Relaxed surfaces of Ca2Ge7O16 (P-4b2)

Miller indices refer to the conventional cell with roughly a = 11.3 Å, c = 4.6 Å. A slab's termination, or an adsorbate's site, needn't be the most stable one. Unless it was free, the lattice is the bulk crystal's, which may come from another functional.

A (100) slab (4 Ca, 14 Ge and 32 O atoms), relaxed in r2SCAN with the first 20 atoms held:
50
Lattice="4.6513 0 0 0 11.3725 0 0 0 26.0355" pbc="T T F"
O 1.575 1.595 10.946
Ge 2.281 9.24 10.932
O 3.479 5.698 11.501
Ge 0 7.205 11.694
O 3.076 10.601 11.769
Ca 0 3.812 12.049
O 1.075 8.708 12.106
Ge 2.371 0.757 12.307
O 1.042 6.004 12.67
O 3.576 1.931 12.839
O 3.576 7.618 13.196
O 1.042 0.318 13.365
Ge 2.371 6.443 13.728
O 1.075 3.022 13.929
Ca 0 9.499 13.987
Ge 0 1.519 14.342
O 3.076 4.915 14.266
O 3.479 0.011 14.534
Ge 2.281 3.554 15.104
O 1.575 7.281 15.089
O 3.71 9.387 7.434
O 0.813 5.321 7.538
Ca 0.017 7.324 8.14
O 1.102 2.637 8.218
Ge 2.896 10.486 8.362
O 3.118 0.777 8.55
Ge 0.183 4.19 8.657
O 3.388 5.644 8.8
Ge 2.27 2.167 9.393
O 1.619 9.87 9.4
O 3.653 3.188 9.734
Ge 2.334 5.707 10.15
O 1.214 4.349 10.223
O 1.146 7.028 10.169
O 3.611 8.21 10.473
O 3.611 2.524 15.562
O 1.214 10.035 15.812
Ge 2.334 0.021 15.886
O 1.146 1.342 15.866
O 3.653 8.875 16.301
O 1.619 4.183 16.635
Ge 2.27 7.854 16.643
O 3.388 11.33 17.235
Ge 0.183 9.876 17.378
O 3.118 6.464 17.485
Ge 2.896 4.8 17.673
O 1.102 8.323 17.818
Ca 0.017 1.638 17.896
O 0.813 11.007 18.498
O 3.71 3.701 18.602

A (201) slab (20 Ca, 70 Ge and 160 O atoms), relaxed in r2SCAN with the first 100 atoms held:
250
Lattice="11.3725 0 0 0 14.6926 0 0 0 32.8789" pbc="T T F"
O 9.778 6.29 12.885
O 7.281 13.637 12.885
Ge 0 0.016 12.977
O 11.361 1.774 13.031
Ge 5.686 7.363 12.977
O 5.698 9.12 13.031
O 2.665 5.076 13.232
O 3.022 12.422 13.232
Ge 2.132 6.748 13.422
Ge 3.554 14.094 13.422
Ca 1.874 2.939 13.591
O 5.369 4.618 13.564
Ca 3.812 10.286 13.591
O 0.318 11.965 13.564
O 8.877 1.075 13.77
Ge 9.853 2.665 13.816
O 8.182 8.421 13.77
Ge 7.205 10.011 13.816
O 11.055 4.08 14.004
O 6.004 11.427 14.004
O 2.495 0.583 14.172
O 3.191 7.929 14.172
O 8.351 3.664 14.387
Ge 10.615 5.74 14.362
O 8.708 11.011 14.387
Ge 6.443 13.087 14.362
O 0.771 6.603 14.568
O 4.915 13.95 14.568
O 5.675 7.066 14.711
O 0.011 14.413 14.711
Ge 4.929 4.64 15.262
Ge 0.757 11.986 15.262
O 4.091 3.083 15.508
O 1.595 10.43 15.508
O 9.441 6.092 15.633
O 7.618 13.438 15.633
Ge 1.519 0.313 15.739
O 1.327 2.222 15.692
O 10.046 2.24 15.677
Ge 4.167 7.659 15.739
O 4.36 9.568 15.692
O 7.013 9.586 15.677
O 3.755 5.815 15.859
O 1.931 13.162 15.859
Ca 9.499 0.038 15.964
Ca 7.56 7.385 15.964
Ge 7.819 3.519 16.064
O 6.458 4.671 16.149
Ge 9.24 10.865 16.064
O 10.601 12.017 16.149
O 7.281 1.889 16.485
O 9.778 9.235 16.485
Ge 0 2.961 16.578
O 11.361 4.719 16.631
Ge 5.686 10.308 16.578
O 5.698 12.065 16.631
O 3.022 0.674 16.833
O 2.665 8.021 16.833
Ge 3.554 2.347 17.022
Ge 2.132 9.693 17.022
O 0.318 0.217 17.164
Ca 1.874 5.884 17.191
O 5.369 7.563 17.164
Ca 3.812 13.231 17.191
O 8.877 4.02 17.37
Ge 9.853 5.61 17.416
O 8.182 11.366 17.37
Ge 7.205 12.956 17.416
O 11.055 7.025 17.605
O 6.004 14.372 17.605
O 2.495 3.528 17.772
O 3.191 10.874 17.772
Ge 6.443 1.339 17.963
O 8.351 6.609 17.987
Ge 10.615 8.685 17.963
O 8.708 13.956 17.987
O 4.915 2.202 18.168
O 0.771 9.548 18.168
O 0.011 2.665 18.311
O 5.675 10.011 18.311
Ge 0.757 0.239 18.863
Ge 4.929 7.585 18.863
O 4.091 6.028 19.109
O 1.595 13.375 19.109
O 7.618 1.691 19.233
O 9.441 9.037 19.233
Ge 1.519 3.258 19.34
O 1.327 5.167 19.292
O 10.046 5.185 19.278
Ge 4.167 10.604 19.34
O 4.36 12.513 19.292
O 7.013 12.531 19.278
O 1.931 1.414 19.459
O 3.755 8.76 19.459
Ca 9.499 2.983 19.564
Ca 7.56 10.33 19.564
O 10.601 0.269 19.749
Ge 7.819 6.464 19.664
O 6.458 7.616 19.749
Ge 9.24 13.81 19.664
O 5.27 0.752 7.52
O 0.417 8.098 7.52
O 1.484 4.85 8.24
O 4.202 12.196 8.24
O 4.777 3.483 8.286
O 0.909 10.829 8.286
Ge 0.769 6.47 8.392
Ge 4.917 13.817 8.392
O 8.142 6.753 8.536
O 8.917 14.1 8.536
O 7.462 3.936 8.577
O 9.597 11.282 8.577
Ca 7.419 1.154 8.696
Ge 4.27 1.792 8.716
Ca 9.64 8.5 8.696
Ge 1.416 9.138 8.716
O 10.498 6.211 8.864
O 6.56 13.557 8.864
Ge 8.931 5.089 9.035
Ge 8.128 12.436 9.035
O 3.599 0.043 9.101
O 2.087 7.389 9.101
O 2.574 2.321 9.165
O 9.919 3.579 9.168
O 3.113 9.667 9.165
O 7.139 10.925 9.168
Ge 5.906 4.39 9.305
Ge 11.153 11.736 9.305
O 5.789 6.138 9.414
O 11.27 13.485 9.414
Ge 2.044 3.95 9.671
Ge 3.643 11.296 9.671
Ca 1.604 0.117 9.967
Ca 4.082 7.463 9.967
O 5.467 1.628 10.069
O 0.219 8.975 10.069
O 10.831 1.158 10.172
Ge 7.332 6.969 10.232
O 6.228 8.505 10.172
Ge 9.727 14.315 10.232
O 3.208 4.97 10.479
O 2.479 12.316 10.479
Ge 10.527 2.845 10.649
O 8.301 5.41 10.623
Ge 6.531 10.192 10.649
O 8.757 12.756 10.623
O 8.268 0.734 10.789
O 8.791 8.08 10.789
O 0.799 3.53 10.869
O 4.888 10.877 10.869
O 5.666 4.095 11.064
O 0.02 11.441 11.064
Ge 4.983 1.711 11.768
Ge 0.704 9.057 11.768
O 4.16 0.151 11.956
O 9.439 3.133 12.008
O 1.526 7.497 11.956
O 7.62 10.479 12.008
Ge 4.165 4.716 12.078
O 4.357 6.634 12.06
O 7.012 6.688 12.105
Ge 1.521 12.063 12.078
O 1.329 13.98 12.06
O 10.047 14.034 12.105
O 3.733 2.869 12.207
O 1.953 10.215 12.207
Ca 7.495 4.393 12.435
Ca 9.564 11.74 12.435
Ge 7.818 0.571 12.481
Ge 9.241 7.917 12.481
O 6.484 1.765 12.663
O 10.575 9.111 12.663
O 7.3 4.794 19.938
O 9.759 12.141 19.938
O 5.722 0.279 20.243
Ge 11.366 5.859 20.243
O 11.337 7.625 20.243
Ge 5.693 13.205 20.243
O 3.01 3.599 20.448
O 2.676 10.946 20.448
Ge 3.504 5.286 20.6
Ge 2.182 12.632 20.6
Ca 3.824 1.448 20.756
O 0.333 3.187 20.795
Ca 1.863 8.795 20.756
O 5.353 10.533 20.795
Ge 7.208 1.185 21.011
O 8.854 6.931 20.989
Ge 9.851 8.531 21.011
O 8.205 14.278 20.989
O 5.955 2.583 21.197
O 11.104 9.929 21.197
Ge 6.384 4.255 21.332
Ge 10.675 11.601 21.332
O 2.449 6.399 21.42
O 3.237 13.745 21.42
O 8.708 2.19 21.559
O 4.939 5.171 21.633
O 8.35 9.536 21.559
O 0.747 12.518 21.633
O 11.323 5.635 21.991
O 5.736 12.981 21.991
Ge 0.722 3.087 22.517
Ge 4.964 10.433 22.517
O 7.471 4.502 22.697
O 9.587 11.849 22.697
O 4.274 0.807 22.83
O 1.484 1.508 22.776
O 1.412 8.153 22.83
O 4.202 8.855 22.776
O 7.095 0.849 22.878
O 9.963 8.195 22.878
Ge 1.511 6.221 23.044
Ge 4.175 13.568 23.044
Ge 9.169 2.001 23.264
O 1.754 4.343 23.262
Ca 9.393 5.945 23.269
Ge 7.89 9.347 23.264
O 3.932 11.689 23.262
Ca 7.666 13.291 23.269
O 10.55 3.124 23.356
O 6.509 10.47 23.356
O 9.602 0.288 23.61
O 7.457 7.634 23.61
Ge 5.644 1.034 23.877
Ge 0.042 8.38 23.877
O 2.984 6.475 24.146
O 2.703 13.821 24.146
Ge 2.012 0.776 24.361
Ge 6.979 3.962 24.372
O 5.501 5.116 24.385
O 0.155 6.677 24.414
Ge 3.674 8.122 24.361
Ge 10.08 11.308 24.372
O 0.185 12.462 24.385
O 5.531 14.024 24.414
O 5.648 2.658 24.571
O 8.281 2.748 24.598
O 0.039 10.004 24.571
O 8.777 10.095 24.598
Ca 3.53 3.994 24.663
Ge 6.415 6.627 24.661
Ca 2.156 11.34 24.663
Ge 10.644 13.973 24.661
O 2.872 1.966 25.204
O 7.76 5.493 25.17
O 2.814 9.312 25.204
O 9.298 12.839 25.17
O 0.47 0.382 25.265
O 5.217 7.728 25.265
